Relaxed structures from a DFT study of an adlayer of NO on Si-terminated HfSi(210) (axes b < c < a)

They can include metastable forms and reference structures, such as a clean host or a free molecule. Learned potentials proposed many of the starting structures, and made any amorphous part.

A slab (Hf24N8O8Si24), relaxed in rev-vdW-DF2 with the first 20 atoms held:
64
Lattice="11.48 0 0 -4.7718 9.3161 0 0 0 22.5" pbc="T T F"
Si 0.788 1.233 6
Si 4.815 4.577 6
Si -1.598 5.891 6
Si 2.429 9.235 6
Hf 9.566 1.217 6.156
Hf 3.223 2.393 6.156
Hf 7.18 5.875 6.156
Hf 0.837 7.051 6.156
Hf 6.514 2.595 6.669
Hf 0.172 3.771 6.669
Hf 4.129 7.253 6.669
Hf -2.214 8.428 6.669
Si 4.923 0.411 6.825
Si 8.95 3.754 6.825
Si 2.537 5.069 6.825
Si 6.564 8.412 6.825
Si 2.329 3.303 8.543
Si 7.395 4.618 8.543
Si -0.057 7.961 8.543
Si 5.009 9.276 8.543
Hf 0.716 1.153 8.7
Hf 4.712 4.546 8.721
Hf 2.321 9.269 8.724
Hf -1.664 5.799 8.753
Hf 1.64 6.001 9.122
Hf 4.064 1.358 9.229
Hf 9.261 2.514 9.168
Hf 6.802 7.163 9.221
Si 4.108 7.087 9.345
Si -2.341 8.523 9.337
Si 0.09 3.907 9.486
Si 6.582 2.349 9.652
Si 2.474 7.733 10.927
Si -0.146 2.147 11.073
Si -2.534 6.893 11.079
Si 4.796 3.363 11.173
Hf -0.2 8.064 11.194
Hf 7.445 4.495 11.284
Hf 4.929 9.085 11.418
N 6.422 2.621 11.484
Hf 2.198 3.462 11.496
Hf 1.524 0.198 11.764
Si 9.223 2.625 11.9
Si 6.747 7.122 11.934
Hf -0.744 5.016 12.13
Si 3.839 1.307 12.179
N 3.417 7.918 12.374
Hf 4.292 5.979 12.603
Hf 6.66 0.6 12.72
N 8.811 1.179 12.737
N 8.904 4.141 12.736
N 6.434 5.573 12.757
N 6.524 8.618 12.813
N 0.489 6.744 12.857
N 0.886 4.231 13.223
O 0.498 8.154 13.185
Si 1.818 5.684 13.291
O 4.967 1.398 13.397
O 1.663 3.073 13.417
O -4.021 9.3 13.625
O -1.97 4.896 13.751
O 8.108 1.14 13.97
O 5.735 5.539 13.969
O 3.052 5.922 14.27

A slab (Hf24N8O8Si24), relaxed in rev-vdW-DF2 with the first 20 atoms held:
64
Lattice="11.48 0 0 -4.7718 9.3161 0 0 0 22.5" pbc="T T F"
Si 0.788 1.233 6
Si 4.815 4.577 6
Si -1.598 5.891 6
Si 2.429 9.235 6
Hf 9.566 1.217 6.156
Hf 3.223 2.393 6.156
Hf 7.18 5.875 6.156
Hf 0.837 7.051 6.156
Hf 6.514 2.595 6.669
Hf 0.172 3.771 6.669
Hf 4.129 7.253 6.669
Hf -2.214 8.428 6.669
Si 4.923 0.411 6.825
Si 8.95 3.754 6.825
Si 2.537 5.069 6.825
Si 6.564 8.412 6.825
Si 2.329 3.303 8.543
Si 7.395 4.618 8.543
Si -0.057 7.961 8.543
Si 5.009 9.276 8.543
Hf 0.719 1.136 8.726
Hf 4.69 4.622 8.661
Hf -1.667 5.794 8.726
Hf 2.304 9.28 8.661
Hf 4.013 1.323 9.227
Hf 9.162 2.475 9.246
Hf 1.627 5.981 9.227
Hf 6.776 7.133 9.246
Si 6.46 2.465 9.297
Si 4.075 7.123 9.297
Si 0.028 3.834 9.399
Si -2.358 8.492 9.4
Si 4.776 3.293 10.876
Si 2.39 7.951 10.876
Si -0.149 2.1 11.107
Si -2.535 6.757 11.107
Hf 2.161 3.391 11.324
Hf -0.225 8.048 11.325
Hf 7.458 4.335 11.406
Hf 5.072 8.993 11.406
Hf 6.885 1.149 11.872
Hf 4.501 5.806 11.873
Hf 1.542 0.218 12.013
Si 9.26 2.416 12.019
Hf -0.844 4.875 12.012
Si 6.875 7.075 12.018
Si 4.082 1.224 12.122
Si 1.696 5.883 12.122
N 5.898 3.026 12.231
N 3.514 7.681 12.229
N 8.85 0.907 12.783
N 2.558 1.825 12.838
N 6.466 5.566 12.784
N 0.172 6.481 12.839
N 8.916 3.88 12.88
N 6.53 8.54 12.88
O 5.318 1.981 13.161
O 2.933 6.639 13.161
O 2.442 3.09 13.388
O 0.053 7.746 13.389
O 7.761 0.838 13.665
O 5.377 5.498 13.666
O -1.729 4.557 13.793
O -4.116 9.216 13.794

A slab (Hf24N8O8Si24), relaxed in rev-vdW-DF2 with the first 20 atoms held:
64
Lattice="11.48 0 0 -4.7718 9.3161 0 0 0 22.5" pbc="T T F"
Si 0.788 1.233 6
Si 4.815 4.577 6
Si -1.598 5.891 6
Si 2.429 9.235 6
Hf 9.566 1.217 6.156
Hf 3.223 2.393 6.156
Hf 7.18 5.875 6.156
Hf 0.837 7.051 6.156
Hf 6.514 2.595 6.669
Hf 0.172 3.771 6.669
Hf 4.129 7.253 6.669
Hf -2.214 8.428 6.669
Si 4.923 0.411 6.825
Si 8.95 3.754 6.825
Si 2.537 5.069 6.825
Si 6.564 8.412 6.825
Si 2.329 3.303 8.543
Si 7.395 4.618 8.543
Si -0.057 7.961 8.543
Si 5.009 9.276 8.543
Hf 0.738 1.135 8.734
Hf 4.684 4.632 8.706
Hf -1.656 5.798 8.733
Hf 2.342 9.182 8.703
Hf 9.275 2.504 9.105
Hf 6.805 7.138 9.145
Si 0.087 3.848 9.334
Hf 1.719 6.018 9.292
Si 4.138 7.146 9.337
Si -2.369 8.463 9.327
Hf 4.007 1.281 9.37
Si 6.657 2.252 9.563
Si 4.826 3.361 10.883
Si -0.233 2.166 11.061
Si -2.639 6.677 11.069
Si 2.591 7.943 11.105
N 6.338 2.588 11.348
Hf 2.054 3.458 11.327
Hf 7.306 4.513 11.291
Hf -0.287 8.077 11.498
Hf 4.911 9.274 11.498
Hf -0.765 4.785 11.738
N 4.188 0.873 11.786
Si 9.148 2.705 11.907
Si 6.569 7.121 11.854
Hf 1.664 0.334 12.018
Hf 4.15 5.873 11.972
N -2.163 7.864 12.244
O 4.045 3.541 12.421
O 1.557 8.441 12.485
O 6.686 8.579 12.599
N 6.132 5.687 12.739
Hf 6.38 1.073 12.783
N 8.456 1.313 12.765
Si 1.512 5.541 12.941
N 0.011 6.461 12.945
Si 3.852 1.993 13.128
N 2.15 2.227 13.167
O 7.019 4.74 13.315
O 9.321 0.393 13.445
N 2.972 5.99 13.536
O -0.966 5.582 13.567
O 1.313 1.243 13.763
O 5.065 1.72 14.161

A slab (Hf24N10O10Si24), relaxed in rev-vdW-DF2 with the first 20 atoms held:
68
Lattice="11.48 0 0 -4.7718 9.3161 0 0 0 22.5" pbc="T T F"
Si 0.788 1.233 6
Si 4.815 4.577 6
Si -1.598 5.891 6
Si 2.429 9.235 6
Hf 9.566 1.217 6.156
Hf 3.223 2.393 6.156
Hf 7.18 5.875 6.156
Hf 0.837 7.051 6.156
Hf 6.514 2.595 6.669
Hf 0.172 3.771 6.669
Hf 4.129 7.253 6.669
Hf -2.214 8.428 6.669
Si 4.923 0.411 6.825
Si 8.95 3.754 6.825
Si 2.537 5.069 6.825
Si 6.564 8.412 6.825
Si 2.329 3.303 8.543
Si 7.395 4.618 8.543
Si -0.057 7.961 8.543
Si 5.009 9.276 8.543
Hf 0.751 1.111 8.691
Hf 4.673 4.601 8.739
Hf -1.626 5.775 8.725
Hf 2.309 9.292 8.666
Hf 6.785 7.122 9.146
Hf 9.121 2.473 9.171
Hf 3.993 1.327 9.265
Si 6.425 2.487 9.296
Si 0.02 3.799 9.328
Hf 1.646 5.934 9.357
Si 4.115 7.117 9.373
Si -2.355 8.478 9.401
Si -0.38 1.909 10.849
Si -2.698 6.622 10.922
Si 2.405 7.993 10.927
Si 5.035 3.233 11.055
Hf 7.382 4.462 11.324
Hf 2.175 3.344 11.377
Hf -0.226 8.024 11.384
Hf 4.996 9.018 11.473
Hf 6.678 1.186 11.701
Si 9.016 2.4 11.912
Hf 1.442 0.228 12.007
Si 4.097 1.304 12.089
Hf -0.822 4.836 12.082
N 0.169 2.961 12.184
N 3.625 7.591 12.182
Hf 4.674 5.731 12.303
Si 1.786 5.921 12.336
N -2.171 7.777 12.268
N 6.613 7.915 12.297
N 8.582 0.936 12.726
N 8.899 3.867 12.759
N 3.433 4.119 12.804
O 1.152 2.2 12.904
N 0.193 6.457 12.879
Si 7.606 6.603 12.946
O 6.432 9.103 13.187
O 2.06 4.522 13.308
N 6.615 5.259 13.298
O 2.988 6.807 13.254
O 0.239 7.741 13.418
N 2.966 0.741 13.568
O 7.43 0.89 13.557
O -2.56 7.306 13.68
O -1.87 4.519 13.778
O 5.487 5.688 14.106
O 3.314 0.687 14.713

A slab (Hf24N10O10Si24), relaxed in rev-vdW-DF2 with the first 20 atoms held:
68
Lattice="11.48 0 0 -4.7718 9.3161 0 0 0 22.5" pbc="T T F"
Si 0.788 1.233 6
Si 4.815 4.577 6
Si -1.598 5.891 6
Si 2.429 9.235 6
Hf 9.566 1.217 6.156
Hf 3.223 2.393 6.156
Hf 7.18 5.875 6.156
Hf 0.837 7.051 6.156
Hf 6.514 2.595 6.669
Hf 0.172 3.771 6.669
Hf 4.129 7.253 6.669
Hf -2.214 8.428 6.669
Si 4.923 0.411 6.825
Si 8.95 3.754 6.825
Si 2.537 5.069 6.825
Si 6.564 8.412 6.825
Si 2.329 3.303 8.543
Si 7.395 4.618 8.543
Si -0.057 7.961 8.543
Si 5.009 9.276 8.543
Hf 0.749 1.121 8.706
Hf -1.691 5.831 8.742
Hf 2.299 9.23 8.739
Hf 4.725 4.683 8.852
Hf 9.195 2.47 9.001
Hf 6.846 7.159 9.114
Hf 4.033 1.327 9.18
Hf 1.585 5.928 9.265
Si -2.331 8.475 9.34
Si -0.049 3.82 9.387
Si 3.937 7.117 9.384
Si 6.518 2.422 9.55
N 5.273 6.595 10.438
Si -0.363 1.972 10.921
Si 4.78 3.264 11.021
Hf 2.009 3.27 11.166
Si 2.423 7.931 11.226
Hf 4.922 9.027 11.339
Si 8.397 2.778 11.363
Si -2.932 7.168 11.367
Si 3.205 0.721 11.667
Hf -0.296 7.709 11.684
Hf -1.156 4.661 11.967
Si 1.944 5.788 12.01
Hf 6.206 5.516 12.054
Hf 6.337 1.233 12.236
N 8.087 4.304 12.194
N 8.593 1.324 12.349
N -2.339 8.582 12.298
N 0.06 2.909 12.403
O 4.652 0.307 12.616
O 6.541 8.975 12.557
N 2.566 1.943 12.651
N 5.354 3.086 12.671
N 0.34 5.93 12.752
N 5.761 7.77 12.907
O 2.759 4.673 12.963
O 8.913 4.523 13.385
O 7.816 1.092 13.555
O 0.146 2.189 13.634
O 0.036 7.081 13.563
Hf 1.481 0.718 14.014
Hf 3.689 3.216 14.043
N 5.59 5.648 14.14
Si 6.245 7.228 14.442
O 4.938 4.689 14.888
O 2.747 1.798 15.145
O -4.223 8.279 15.088

A slab (Hf24N10O10Si24), relaxed in rev-vdW-DF2 with the first 20 atoms held:
68
Lattice="11.48 0 0 -4.7718 9.3161 0 0 0 22.5" pbc="T T F"
Si 0.788 1.233 6
Si 4.815 4.577 6
Si -1.598 5.891 6
Si 2.429 9.235 6
Hf 9.566 1.217 6.156
Hf 3.223 2.393 6.156
Hf 7.18 5.875 6.156
Hf 0.837 7.051 6.156
Hf 6.514 2.595 6.669
Hf 0.172 3.771 6.669
Hf 4.129 7.253 6.669
Hf -2.214 8.428 6.669
Si 4.923 0.411 6.825
Si 8.95 3.754 6.825
Si 2.537 5.069 6.825
Si 6.564 8.412 6.825
Si 2.329 3.303 8.543
Si 7.395 4.618 8.543
Si -0.057 7.961 8.543
Si 5.009 9.276 8.543
Hf 0.725 1.146 8.707
Hf 4.705 4.631 8.693
Hf -1.675 5.828 8.703
Hf 2.318 9.214 8.709
Hf 4.033 1.346 9.121
Hf 1.654 5.999 9.243
Hf 6.883 7.176 9.174
Si 6.477 2.451 9.338
Hf 9.176 2.502 9.257
Si 0.005 3.871 9.362
Si -2.309 8.579 9.48
Si 4.198 7.018 9.609
Si 4.776 3.149 10.855
Si -0.14 2.159 11.025
Si -2.523 6.793 11.073
Si 2.427 7.983 11.078
Hf 2.137 3.447 11.212
Hf 5.058 9.126 11.253
Hf 7.39 4.391 11.443
Hf -0.198 8.189 11.444
N 4.036 7.22 11.458
Hf 6.785 1.294 11.94
Hf -0.85 4.77 11.91
Si 6.878 7.296 11.899
Si 9.204 2.51 11.998
Hf 1.665 0.404 12.135
Si 1.638 6.011 12.3
N 5.67 3.315 12.406
N 8.8 0.926 12.701
Hf 4.363 5.274 12.738
N 6.455 5.845 12.709
N 6.524 8.804 12.714
N 2.926 2.114 12.786
N 0.071 6.597 12.774
N -1.454 8.849 13.03
Si 4.361 1.119 13.082
O 2.952 3.51 13.167
N 8.473 3.945 13.17
N -0.023 3.55 13.368
O 5.579 2.308 13.531
O 2.712 6.065 13.525
O -0.831 5.963 13.614
O 0.43 0.245 13.735
O 7.786 0.764 13.65
O 5.837 5.739 13.99
O 4.035 0.042 14.291
O 0.321 3.01 14.342
O 8.621 3.933 14.381

A slab (Hf24N11O11Si24), relaxed in rev-vdW-DF2 with the first 20 atoms held:
70
Lattice="11.48 0 0 -4.7718 9.3161 0 0 0 22.5" pbc="T T F"
Si 0.788 1.233 6
Si 4.815 4.577 6
Si -1.598 5.891 6
Si 2.429 9.235 6
Hf 9.566 1.217 6.156
Hf 3.223 2.393 6.156
Hf 7.18 5.875 6.156
Hf 0.837 7.051 6.156
Hf 6.514 2.595 6.669
Hf 0.172 3.771 6.669
Hf 4.129 7.253 6.669
Hf -2.214 8.428 6.669
Si 4.923 0.411 6.825
Si 8.95 3.754 6.825
Si 2.537 5.069 6.825
Si 6.564 8.412 6.825
Si 2.329 3.303 8.543
Si 7.395 4.618 8.543
Si -0.057 7.961 8.543
Si 5.009 9.276 8.543
Hf 2.36 9.269 8.505
Hf 0.713 1.149 8.659
Hf -1.616 5.778 8.745
Hf 4.726 4.568 8.944
Hf 3.976 1.288 9.141
Hf 1.656 6.083 9.226
Si 6.485 2.363 9.312
Hf 9.215 2.51 9.325
Si -2.393 8.456 9.342
Si 4.015 7.162 9.369
Hf 6.668 7.203 9.495
Si 0.071 3.92 9.689
Si 1.774 8.641 10.838
Si -2.79 6.277 11.094
Si 0.528 1.79 11.169
N 4.964 4.167 11.22
Hf 4.741 9.266 11.208
Hf 2.705 3.544 11.273
Hf 7.362 4.066 11.338
Si 5.285 2.388 11.366
N 0.441 3.555 11.467
Hf -0.633 7.705 11.507
N 8.96 2.631 11.643
N 6.033 7.736 11.602
Si 3.558 0.909 11.971
Si 1.927 6.145 12
N 2.917 8.679 12.23
Hf 4.929 5.951 12.329
N 1.903 1.461 12.364
N -2.726 7.479 12.411
O 2.885 4.935 12.748
O 3.112 7.249 12.697
Hf -1.096 4.537 12.796
N 0.376 6.275 12.854
N 6.947 5.245 13.103
O 10.062 0.521 13.225
Hf -4.284 8.918 13.186
Si 9.187 1.954 13.281
Hf 5.993 0.397 13.42
O 0.225 7.619 13.463
Si 8.162 6.402 13.742
O 1.483 1.273 13.762
N 7.593 1.624 13.894
O 5.717 5.16 13.938
O -1.311 3.013 14.016
O -2.026 5.601 14.242
N 4.534 1.535 14.415
O 7.341 7.546 14.592
O 7.452 0.581 14.836
O 3.868 2.258 15.057

A slab (Hf24N11O11Si24), relaxed in rev-vdW-DF2 with the first 20 atoms held:
70
Lattice="11.48 0 0 -4.7718 9.3161 0 0 0 22.5" pbc="T T F"
Si 0.788 1.233 6
Si 4.815 4.577 6
Si -1.598 5.891 6
Si 2.429 9.235 6
Hf 9.566 1.217 6.156
Hf 3.223 2.393 6.156
Hf 7.18 5.875 6.156
Hf 0.837 7.051 6.156
Hf 6.514 2.595 6.669
Hf 0.172 3.771 6.669
Hf 4.129 7.253 6.669
Hf -2.214 8.428 6.669
Si 4.923 0.411 6.825
Si 8.95 3.754 6.825
Si 2.537 5.069 6.825
Si 6.564 8.412 6.825
Si 2.329 3.303 8.543
Si 7.395 4.618 8.543
Si -0.057 7.961 8.543
Si 5.009 9.276 8.543
Hf 0.725 1.102 8.585
Hf 4.714 4.566 8.646
Hf -1.607 5.747 8.744
Hf 7.111 0.047 8.757
Hf 1.71 6.045 9.061
Hf 6.846 7.097 9.148
Hf 9.289 2.593 9.27
Hf 4.061 1.39 9.388
Si 4.215 7.046 9.412
Si 6.48 2.542 9.455
Si -2.388 8.587 9.538
Si 0.191 3.952 9.736
Si 2.717 7.89 10.828
Si 0.584 1.663 11.006
Si 4.21 3.854 11.232
Si -2.756 6.505 11.152
N 6.916 6.791 11.242
N -2.04 8.058 11.238
Hf 7.043 4.483 11.331
Hf 0.153 7.932 11.329
Si 8.402 1.6 11.547
N 0.567 3.365 11.475
N 4.265 0.647 11.611
N 8.875 3.269 11.638
Si 5.439 1.9 11.723
N 9.433 0.394 12.323
O 0.855 0.648 12.337
N 2.167 7.739 12.433
N 6.924 1.342 12.545
Hf 6.179 8.274 12.546
Hf -1.148 4.401 12.814
N -0.046 6.445 13.052
Hf -1.998 9.255 13.053
Hf 1.778 3.301 13.307
N 6.694 5.044 13.408
Hf 4.498 5.308 13.479
O 4.739 7.256 13.527
O -0.611 7.766 13.458
Si 8.108 6.035 13.593
Si 1.635 6.635 13.713
O 9.839 0.522 13.782
O -3.578 7.692 13.765
Hf 3.096 9.054 13.848
O 2.8 1.721 13.926
N 2.449 5.144 13.86
O 7.085 1.597 13.999
O -0.02 3.443 14.066
O -2.22 5.221 14.352
O 5.952 4.501 14.557
O 1.996 7.699 14.91

A slab (Hf24N11O11Si24), relaxed in rev-vdW-DF2 with the first 20 atoms held:
70
Lattice="11.48 0 0 -4.7718 9.3161 0 0 0 22.5" pbc="T T F"
Si 0.788 1.233 6
Si 4.815 4.577 6
Si -1.598 5.891 6
Si 2.429 9.235 6
Hf 9.566 1.217 6.156
Hf 3.223 2.393 6.156
Hf 7.18 5.875 6.156
Hf 0.837 7.051 6.156
Hf 6.514 2.595 6.669
Hf 0.172 3.771 6.669
Hf 4.129 7.253 6.669
Hf -2.214 8.428 6.669
Si 4.923 0.411 6.825
Si 8.95 3.754 6.825
Si 2.537 5.069 6.825
Si 6.564 8.412 6.825
Si 2.329 3.303 8.543
Si 7.395 4.618 8.543
Si -0.057 7.961 8.543
Si 5.009 9.276 8.543
Hf 0.737 1.154 8.606
Hf 4.676 4.607 8.748
Hf -1.63 5.791 8.741
Hf 2.31 9.297 8.688
Hf 1.611 5.99 9.126
Hf 6.831 7.117 9.102
Hf 4.102 1.393 9.195
Hf 9.218 2.488 9.205
Si 6.533 2.485 9.38
Si 0.074 3.824 9.394
Si 4.137 7.106 9.419
Si -2.421 8.643 9.524
Si 2.444 7.811 10.924
Si -0.225 1.518 10.959
Si -2.7 6.588 11.03
Si 5.005 3.147 11.111
Hf 2.185 3.298 11.301
N -2.298 8.33 11.317
Hf -0.207 7.9 11.381
Hf 7.46 4.403 11.454
N 3.978 4.409 11.68
Hf 5.033 8.661 11.737
Hf 6.719 1.082 11.884
Si 9.191 2.222 11.899
Si 3.838 1.116 11.961
Hf -0.635 4.773 12.027
N 0.22 2.805 12.165
N 2.872 7.041 12.44
N 6.743 7.854 12.51
N 5.111 2.124 12.748
N 9.047 3.736 12.689
N 8.637 0.787 12.754
Si 1.867 5.658 12.909
N 0.292 6.436 12.932
O 4.247 7.009 12.859
Hf 1.552 0.025 13.036
O 1.284 2.258 13.005
Si 7.743 6.59 13.207
N 6.807 5.162 13.365
O 0.035 7.746 13.39
O 6.261 8.883 13.53
O 7.587 0.946 13.703
O -1.762 4.437 13.698
Hf 4.571 4.959 13.684
O 4.876 2.952 13.817
N 3.245 0.55 14.133
O -2.844 7.544 14.131
O 2.667 5.173 14.255
O 6.282 5.175 14.724
O 4.149 0.636 14.881

A slab (Hf24N11O11Si24), relaxed in rev-vdW-DF2 with the first 20 atoms held:
70
Lattice="11.48 0 0 -4.7718 9.3161 0 0 0 22.5" pbc="T T F"
Si 0.788 1.233 6
Si 4.815 4.577 6
Si -1.598 5.891 6
Si 2.429 9.235 6
Hf 9.566 1.217 6.156
Hf 3.223 2.393 6.156
Hf 7.18 5.875 6.156
Hf 0.837 7.051 6.156
Hf 6.514 2.595 6.669
Hf 0.172 3.771 6.669
Hf 4.129 7.253 6.669
Hf -2.214 8.428 6.669
Si 4.923 0.411 6.825
Si 8.95 3.754 6.825
Si 2.537 5.069 6.825
Si 6.564 8.412 6.825
Si 2.329 3.303 8.543
Si 7.395 4.618 8.543
Si -0.057 7.961 8.543
Si 5.009 9.276 8.543
Hf 0.748 1.108 8.672
Hf 4.678 4.613 8.741
Hf -1.628 5.797 8.745
Hf 2.317 9.286 8.663
Hf 4.005 1.325 9.238
Hf 9.17 2.48 9.154
Hf 1.617 5.997 9.233
Hf 6.768 7.115 9.167
Si 6.479 2.448 9.339
Si 0.05 3.834 9.346
Si -2.37 8.473 9.405
Si 4.099 7.118 9.459
Si -0.318 1.926 10.842
Si 5.018 3.24 10.98
Si -2.702 6.656 10.953
Si 2.37 8.017 10.961
Hf 7.516 4.448 11.259
Hf 2.238 3.465 11.366
Hf -0.264 8.063 11.363
Hf 5.022 9.011 11.493
Si 9.079 2.437 11.899
Hf 1.509 0.261 12.044
Hf 6.642 1.238 12.024
Si 3.939 1.324 11.999
Hf -0.658 4.951 12.074
N 0.207 3.003 12.165
Hf 4.771 5.757 12.231
N 6.728 7.976 12.201
N -2.159 7.698 12.322
N 2.953 7.155 12.372
N 8.662 0.955 12.704
N 9.018 3.925 12.735
Si 1.877 5.82 12.784
O 1.244 2.326 12.896
N 3.302 4.421 12.898
N 0.314 6.62 12.944
O 6.244 4.445 12.988
Si 7.474 6.568 13.026
O 4.168 7.603 13.006
O 6.445 9.114 13.152
N 5.207 1.975 13.355
O 0.284 7.933 13.398
O 7.697 0.937 13.729
O -1.705 4.535 13.745
O -2.599 7.224 13.669
N 2.749 0.519 13.757
N 6.185 5.716 13.808
O 2.507 5.017 14.091
O 4.884 2.498 14.389
O 3.36 0.428 14.75

A slab (Hf24N12O12Si24), relaxed in rev-vdW-DF2 with the first 20 atoms held:
72
Lattice="11.48 0 0 -4.7718 9.3161 0 0 0 22.5" pbc="T T F"
Si 0.788 1.233 6
Si 4.815 4.577 6
Si -1.598 5.891 6
Si 2.429 9.235 6
Hf 9.566 1.217 6.156
Hf 3.223 2.393 6.156
Hf 7.18 5.875 6.156
Hf 0.837 7.051 6.156
Hf 6.514 2.595 6.669
Hf 0.172 3.771 6.669
Hf 4.129 7.253 6.669
Hf -2.214 8.428 6.669
Si 4.923 0.411 6.825
Si 8.95 3.754 6.825
Si 2.537 5.069 6.825
Si 6.564 8.412 6.825
Si 2.329 3.303 8.543
Si 7.395 4.618 8.543
Si -0.057 7.961 8.543
Si 5.009 9.276 8.543
Hf 7.08 0.016 8.647
Hf 0.741 1.098 8.691
Hf -1.655 5.778 8.74
Hf 4.689 4.578 8.805
Hf 4.056 1.363 9.225
Hf 9.163 2.474 9.2
Hf 6.763 7.149 9.232
Hf 1.631 5.953 9.323
Si 4.065 7.127 9.322
Si 6.495 2.504 9.366
Si 0.039 3.789 9.353
Si -2.308 8.501 9.386
Si 2.413 8.004 10.824
Si -2.71 6.691 10.929
Si -0.2 2.039 10.982
Si 5.013 3.278 11.175
Hf 7.477 4.421 11.344
Hf 5.002 9.11 11.278
Hf 2.153 3.293 11.443
Hf -0.192 7.976 11.386
Hf -0.936 4.725 11.808
Hf 6.806 1.243 11.853
Si 6.592 6.904 11.975
N 3.11 1.438 12.109
Si 9.273 2.405 12.054
Hf 4.294 5.801 12.058
Si 1.508 6.01 12.107
N 3.493 7.87 12.215
Hf 1.474 0.094 12.25
N -2.155 7.63 12.364
N 3.91 3.803 12.598
N 0.952 4.456 12.783
N 6.349 8.43 12.806
N 0.605 9.269 12.81
O -1.134 6.795 12.928
O 3.534 9.114 12.897
O 1.966 1.887 13.084
Si 4.516 1.631 13.164
N 8.249 4.811 13.169
N 7.047 2.34 13.566
N 5.595 5.836 13.612
N 2.771 6.277 13.588
O -0.1 4.301 13.683
O 4.239 3.132 13.859
O -4.433 9.045 13.863
N 10.361 2.154 14.053
O 4.664 0.331 14.161
O 8.472 4.974 14.327
O 7.149 2.721 14.678
O 6.09 5.977 14.685
O 2.498 6.612 14.7
O 9.822 2.198 15.065

A slab (Hf24N12O12Si24), relaxed in rev-vdW-DF2 with the first 20 atoms held:
72
Lattice="11.48 0 0 -4.7718 9.3161 0 0 0 22.5" pbc="T T F"
Si 0.788 1.233 6
Si 4.815 4.577 6
Si -1.598 5.891 6
Si 2.429 9.235 6
Hf 9.566 1.217 6.156
Hf 3.223 2.393 6.156
Hf 7.18 5.875 6.156
Hf 0.837 7.051 6.156
Hf 6.514 2.595 6.669
Hf 0.172 3.771 6.669
Hf 4.129 7.253 6.669
Hf -2.214 8.428 6.669
Si 4.923 0.411 6.825
Si 8.95 3.754 6.825
Si 2.537 5.069 6.825
Si 6.564 8.412 6.825
Si 2.329 3.303 8.543
Si 7.395 4.618 8.543
Si -0.057 7.961 8.543
Si 5.009 9.276 8.543
Hf 7.078 0.025 8.634
Hf 0.736 1.101 8.702
Hf -1.661 5.787 8.732
Hf 4.687 4.58 8.801
Hf 4.054 1.366 9.232
Hf 9.169 2.461 9.22
Hf 6.751 7.159 9.239
Si 0.042 3.796 9.331
Hf 1.624 5.954 9.305
Si 4.055 7.118 9.304
Si 6.483 2.512 9.358
Si -2.314 8.507 9.382
Si 2.412 8.002 10.789
Si -2.705 6.7 10.919
Si -0.179 2.09 10.97
Si 5.007 3.284 11.184
Hf 7.425 4.483 11.335
Hf 2.158 3.325 11.429
Hf -0.186 7.971 11.359
Hf 5.049 9.191 11.496
Hf 6.749 1.226 11.821
Hf -0.901 4.76 11.777
Si 9.114 2.567 11.908
Si 6.591 6.914 11.979
N 3.102 1.472 12.109
Hf 4.291 5.812 12.057
Si 1.513 6.024 12.101
Hf 1.526 0.083 12.225
N 3.482 7.856 12.172
N -2.122 7.624 12.351
N 3.908 3.822 12.605
N 0.964 4.476 12.785
N 0.554 9.276 12.8
O -1.127 6.779 12.925
N 6.429 8.392 12.906
O 3.43 9.072 12.903
O 1.938 1.906 13.049
N 9.973 1.539 13.128
Si 4.503 1.658 13.168
N 8.119 4.824 13.202
N 7.174 2.23 13.555
O -0.127 4.248 13.617
N 2.76 6.303 13.582
N 5.52 5.861 13.659
O 4.237 3.153 13.871
O -4.244 8.938 13.9
O 4.634 0.334 14.143
O 10.189 1.61 14.31
O 8.368 4.967 14.348
O 7.419 2.536 14.666
O 5.997 6.017 14.732
O 2.495 6.652 14.69

A slab (Hf24N14O14Si24), relaxed in rev-vdW-DF2 with the first 20 atoms held:
76
Lattice="11.48 0 0 -4.7718 9.3161 0 0 0 22.5" pbc="T T F"
Si 0.788 1.233 6
Si 4.815 4.577 6
Si -1.598 5.891 6
Si 2.429 9.235 6
Hf 9.566 1.217 6.156
Hf 3.223 2.393 6.156
Hf 7.18 5.875 6.156
Hf 0.837 7.051 6.156
Hf 6.514 2.595 6.669
Hf 0.172 3.771 6.669
Hf 4.129 7.253 6.669
Hf -2.214 8.428 6.669
Si 4.923 0.411 6.825
Si 8.95 3.754 6.825
Si 2.537 5.069 6.825
Si 6.564 8.412 6.825
Si 2.329 3.303 8.543
Si 7.395 4.618 8.543
Si -0.057 7.961 8.543
Si 5.009 9.276 8.543
Hf 0.74 1.108 8.719
Hf 4.686 4.623 8.704
Hf -1.62 5.742 8.717
Hf 2.285 9.304 8.687
Hf 6.752 7.159 9.236
Hf 4.053 1.371 9.326
Si 6.487 2.506 9.342
Hf 9.174 2.495 9.251
Hf 1.634 5.963 9.28
Si 4.046 7.17 9.29
Si 0.054 3.778 9.427
Si -2.317 8.508 9.388
Si -2.639 6.654 10.865
Si 2.574 8.026 10.985
Si -0.173 2.032 11.115
Si 4.966 3.513 11.102
Hf -0.134 7.816 11.242
Hf 7.416 4.429 11.348
Hf 2.217 3.355 11.375
N 4.236 1.948 11.507
Hf 5.046 9.13 11.514
Hf 4.336 6.062 11.699
Hf 6.438 1.137 11.822
Si 6.75 7.057 11.936
Hf -0.793 4.758 11.964
Si 1.712 6.081 12.159
Si 9.152 2.597 12.282
N -2.06 7.531 12.319
Hf 1.9 0.198 12.401
N 3.862 4.233 12.519
N 8.43 1.019 12.595
N 6.763 8.574 12.731
N 0.304 9.131 12.737
N 1.134 4.521 12.771
N 8.883 4.508 12.899
O -1.021 6.744 12.902
N 6.453 5.565 12.955
O 2.288 2.065 13.169
Si 3.979 1.992 13.332
O 7.976 3.479 13.294
O 9.154 0.196 13.466
O 3.873 0.263 13.508
N 4.497 6.932 13.526
O 0.163 4.256 13.737
N 5.783 1.874 13.796
O 4.214 3.642 13.753
N 2.076 6.79 13.898
O -4.092 9.046 13.914
N -1.073 2.268 14.145
O 6.633 5.553 14.194
O 4.899 7.082 14.613
N 2.423 8.662 14.659
O 6.315 1.947 14.889
O 2.034 6.117 14.882
O 9.95 2.586 15.148
O 2.547 8.383 15.752
